Relaxed structures from a DFT study of one Ta atom on free-standing monolayer 1H-WSe2 with a vacancy of one W and three of its Se neighbours (cut from the upper face)

They can include metastable forms and reference structures, such as a clean host or a free molecule. Learned potentials proposed many of the starting structures, and made any amorphous part.

A slab (Se51TaW26, net moment 3 μB), relaxed in r2SCAN+rVV10:
78
Lattice="14.8463 8.5715 0 -14.8463 8.5715 0 0 0 17" pbc="T T F"
Se 0.073 1.829 6.653
Se -1.548 16.165 6.653
Se -3.259 1.881 6.845
Se -1.654 4.734 6.854
Se 1.666 4.723 6.876
Se 4.933 4.745 6.927
Se 8.236 4.757 6.913
Se -3.316 7.605 6.938
Se -0.002 7.632 6.913
Se 3.302 7.634 6.941
Se 6.602 7.64 6.938
Se 9.92 7.636 6.854
Se -11.605 10.398 6.948
Se -8.278 10.457 6.949
Se -4.961 10.466 6.941
Se -1.643 10.498 6.927
Se 1.651 10.512 6.949
Se -3.258 13.338 6.876
Se 0.039 13.422 6.948
Se -4.969 4.737 6.961
Se -8.296 4.79 7.011
Se -10.046 7.627 7.005
Se -6.649 7.61 6.98
Se 4.931 10.524 6.98
Se 8.259 10.505 6.961
Se 3.218 13.458 7.005
Ta -0.07 0.04 8.416
W -1.492 2.758 8.424
W 11.711 8.485 8.424
W 1.514 2.795 8.493
W 0.002 5.671 8.528
W -4.911 14.305 8.528
W -1.663 14.434 8.493
W -4.873 2.813 8.594
W 4.918 2.847 8.601
W -6.603 5.708 8.647
W -3.284 5.671 8.584
W 3.281 5.699 8.58
W 6.591 5.717 8.584
W -8.315 8.577 8.638
W -4.959 8.563 8.614
W -1.656 8.576 8.584
W 1.639 8.581 8.598
W 4.951 8.584 8.615
W 8.293 8.579 8.584
W -6.612 11.432 8.598
W 6.601 11.436 8.647
W -3.295 11.452 8.58
W -0.007 11.461 8.601
W 3.261 11.483 8.638
W -9.967 5.754 8.678
W -11.748 8.539 8.665
W 1.577 14.476 8.665
Se -2.991 1.726 10.154
Se 3.154 1.921 10.23
Se -1.584 4.614 10.172
Se 1.584 4.669 10.201
Se 8.282 4.796 10.226
Se -0.012 7.572 10.226
Se 10.058 7.636 10.172
Se -3.251 13.436 10.201
Se -0.087 13.451 10.23
Se -4.899 4.711 10.272
Se -8.267 4.772 10.315
Se 4.932 4.761 10.253
Se -6.623 7.631 10.291
Se -3.284 7.584 10.254
Se 3.283 7.605 10.258
Se 6.636 7.623 10.254
Se -10.021 7.684 10.314
Se -13.493 7.79 10.347
Se -8.277 10.495 10.277
Se -4.944 10.497 10.258
Se -1.658 10.491 10.253
Se 1.619 10.492 10.277
Se 4.926 10.491 10.291
Se 8.316 10.459 10.272
Se 3.181 13.408 10.314

A slab (Se51TaW26, net moment 3 μB), relaxed in r2SCAN+rVV10:
78
Lattice="14.8463 8.5715 0 -14.8463 8.5715 0 0 0 17" pbc="T T F"
Se -13.197 7.621 6.644
Se 13.196 7.622 6.642
Se -0.001 1.911 6.653
Se 3.275 1.889 6.927
Se -1.659 4.753 6.944
Se 1.657 4.752 6.945
Se -9.903 7.637 6.948
Se 9.899 7.637 6.947
Se 11.568 10.461 6.924
Se -3.289 13.327 6.944
Se 3.288 13.328 6.943
Se -0.002 13.36 6.913
Se -4.939 4.744 7.033
Se 4.934 4.744 7.032
Se -6.592 7.612 7.041
Se -3.3 7.624 7.044
Se -0.002 7.644 7.02
Se 3.298 7.624 7.043
Se 6.59 7.611 7.041
Se -8.277 10.473 7.03
Se -4.958 10.479 7.042
Se -1.634 10.496 7.033
Se 1.633 10.494 7.034
Se 4.954 10.478 7.043
Se 8.275 10.475 7.031
Se -6.619 13.318 7.016
Se 6.616 13.317 7.018
Ta 14.845 8.57 8.289
W -1.506 2.764 8.494
W 1.501 2.764 8.498
W -11.715 8.485 8.5
W 11.714 8.485 8.497
W -1.639 14.47 8.485
W 1.637 14.466 8.484
W -9.929 5.738 8.618
W 0 5.677 8.621
W 9.927 5.737 8.617
W -4.884 2.822 8.674
W 4.884 2.823 8.674
W -6.596 5.698 8.698
W -3.275 5.681 8.676
W 3.272 5.683 8.676
W 6.591 5.695 8.698
W -8.279 8.565 8.675
W -4.95 8.576 8.711
W -1.646 8.587 8.7
W 1.642 8.584 8.699
W 4.949 8.575 8.711
W 8.276 8.567 8.675
W -6.625 11.424 8.699
W 6.622 11.423 8.7
W -3.283 11.459 8.674
W -0.001 11.516 8.671
W 3.279 11.462 8.675
Se 3.018 1.742 10.223
Se 11.83 10.311 10.221
Se -3.2 13.472 10.248
Se 3.198 13.473 10.25
Se -0.001 13.676 10.215
Se -1.578 4.606 10.259
Se 1.577 4.607 10.26
Se -10.066 7.639 10.256
Se -0.002 7.575 10.333
Se 10.063 7.639 10.253
Se -1.629 10.538 10.349
Se 1.628 10.536 10.348
Se -6.556 13.355 10.331
Se 6.553 13.353 10.332
Se -4.907 4.721 10.35
Se 4.903 4.721 10.351
Se -6.627 7.613 10.358
Se -3.284 7.592 10.357
Se 3.282 7.594 10.358
Se 6.625 7.612 10.358
Se -8.312 10.458 10.353
Se -4.938 10.509 10.357
Se 4.934 10.509 10.357
Se 8.311 10.459 10.352

A slab (Se51TaW26, net moment 3 μB), relaxed in r2SCAN+rVV10:
78
Lattice="14.8463 8.5715 0 -14.8463 8.5715 0 0 0 17" pbc="T T F"
Se -1.646 4.866 6.699
Se 9.808 7.563 6.699
Se 0.046 1.825 6.755
Se -3.269 1.887 6.783
Se 1.675 4.746 6.82
Se 0.02 7.671 6.85
Se -6.634 13.29 6.85
Se -3.273 13.319 6.82
Se -1.561 16.189 6.754
Se -4.949 4.717 6.906
Se 4.929 4.724 6.872
Se -9.936 7.588 6.927
Se -6.604 7.589 6.926
Se -3.309 7.642 6.872
Se 3.306 7.624 6.881
Se 6.573 7.616 6.872
Se -11.599 10.37 6.887
Se -8.274 10.436 6.904
Se -4.95 10.467 6.881
Se -1.627 10.512 6.872
Se 1.671 10.518 6.904
Se 4.971 10.496 6.925
Se 8.286 10.498 6.906
Se 0.066 13.432 6.886
Se 3.307 13.382 6.927
Se -8.254 4.765 6.971
W -1.522 2.985 8.336
W 11.499 8.397 8.335
W -4.825 2.785 8.527
W 1.561 2.848 8.451
W -3.262 5.701 8.503
W -0.003 5.712 8.459
W 3.286 5.695 8.529
W 6.584 5.697 8.524
W 9.897 5.718 8.458
W 8.277 8.545 8.503
W -1.642 8.592 8.524
W 1.662 8.588 8.543
W -6.607 11.409 8.543
W -3.289 11.449 8.529
W -1.686 14.367 8.451
W 4.907 2.832 8.55
W -9.929 5.732 8.629
W -6.565 5.692 8.602
W -11.523 8.544 8.631
W -8.263 8.543 8.584
W -4.943 8.575 8.561
W 4.948 8.565 8.56
W 6.635 11.41 8.602
W 0 11.477 8.55
W 3.316 11.455 8.584
W 1.686 14.279 8.63
Ta 14.09 9.006 8.745
Se -13.547 7.821 9.79
Se -2.773 1.601 10.091
Se -1.591 4.715 10.135
Se 9.967 7.591 10.135
Se 3.162 1.932 10.199
Se -4.848 4.687 10.206
Se 1.574 4.706 10.153
Se 4.934 4.748 10.201
Se -6.573 7.614 10.247
Se -3.271 7.601 10.19
Se 0.002 7.6 10.167
Se 3.287 7.595 10.21
Se 6.628 7.604 10.19
Se 8.363 10.426 10.206
Se -8.271 10.481 10.218
Se -4.934 10.498 10.21
Se -1.645 10.496 10.201
Se 1.633 10.494 10.218
Se 4.966 10.456 10.247
Se -6.581 13.34 10.166
Se -3.289 13.427 10.152
Se -0.092 13.439 10.199
Se -8.225 4.749 10.268
Se -9.916 7.652 10.301
Se 3.261 13.333 10.301

A slab (Se51W26), relaxed in r2SCAN+rVV10:
77
Lattice="14.8463 8.5715 0 -14.8463 8.5715 0 0 0 17" pbc="T T F"
Se -3.292 1.899 6.761
Se -1.665 4.81 6.777
Se 1.69 4.781 6.814
Se 9.847 7.607 6.777
Se -11.554 10.409 6.847
Se -3.296 13.287 6.814
Se 0.054 13.371 6.848
Se -4.958 4.745 6.892
Se 4.944 4.749 6.879
Se -8.266 4.771 6.924
Se -9.936 7.604 6.891
Se -6.609 7.602 6.899
Se -3.313 7.627 6.875
Se 0.007 7.636 6.869
Se 3.309 7.637 6.881
Se 6.584 7.625 6.875
Se -8.259 10.462 6.887
Se -4.96 10.457 6.881
Se -1.642 10.485 6.879
Se 1.656 10.491 6.887
Se 4.957 10.492 6.899
Se 8.257 10.491 6.892
Se -6.611 13.317 6.868
Se 3.292 13.372 6.891
Se 0.066 1.682 7.191
Se -1.425 16.243 7.191
W -1.627 2.914 8.361
W 11.509 8.521 8.361
W -4.88 2.816 8.523
W 4.924 2.841 8.54
W 1.68 2.928 8.458
W -3.284 5.708 8.529
W 0.005 5.687 8.495
W 3.293 5.724 8.541
W 6.594 5.716 8.533
W -1.655 8.573 8.534
W 1.656 8.579 8.544
W 8.26 8.559 8.528
W -6.603 11.418 8.544
W -3.312 11.427 8.541
W 0 11.456 8.54
W -1.697 14.222 8.458
W -4.924 14.293 8.495
W -9.939 5.737 8.577
W -6.592 5.705 8.571
W -11.551 8.575 8.565
W -8.262 8.559 8.555
W -4.955 8.562 8.557
W 4.953 8.579 8.557
W 3.302 11.446 8.555
W 6.608 11.426 8.571
W 1.644 14.285 8.565
Se -13.673 7.893 9.486
Se -3.049 1.759 10.104
Se -1.614 4.692 10.145
Se 9.975 7.621 10.145
Se 3.194 1.917 10.202
Se -4.905 4.716 10.201
Se -8.258 4.767 10.232
Se 1.617 4.75 10.187
Se 4.945 4.755 10.2
Se 8.268 4.777 10.179
Se -6.603 7.613 10.23
Se -3.289 7.602 10.207
Se -0.004 7.592 10.179
Se 3.297 7.621 10.216
Se 6.617 7.617 10.207
Se -9.952 7.661 10.239
Se -8.267 10.48 10.208
Se -4.953 10.476 10.215
Se -1.647 10.481 10.2
Se 1.636 10.489 10.208
Se 4.95 10.481 10.23
Se 8.308 10.459 10.201
Se -3.307 13.366 10.188
Se -0.064 13.416 10.202
Se 3.235 13.357 10.239
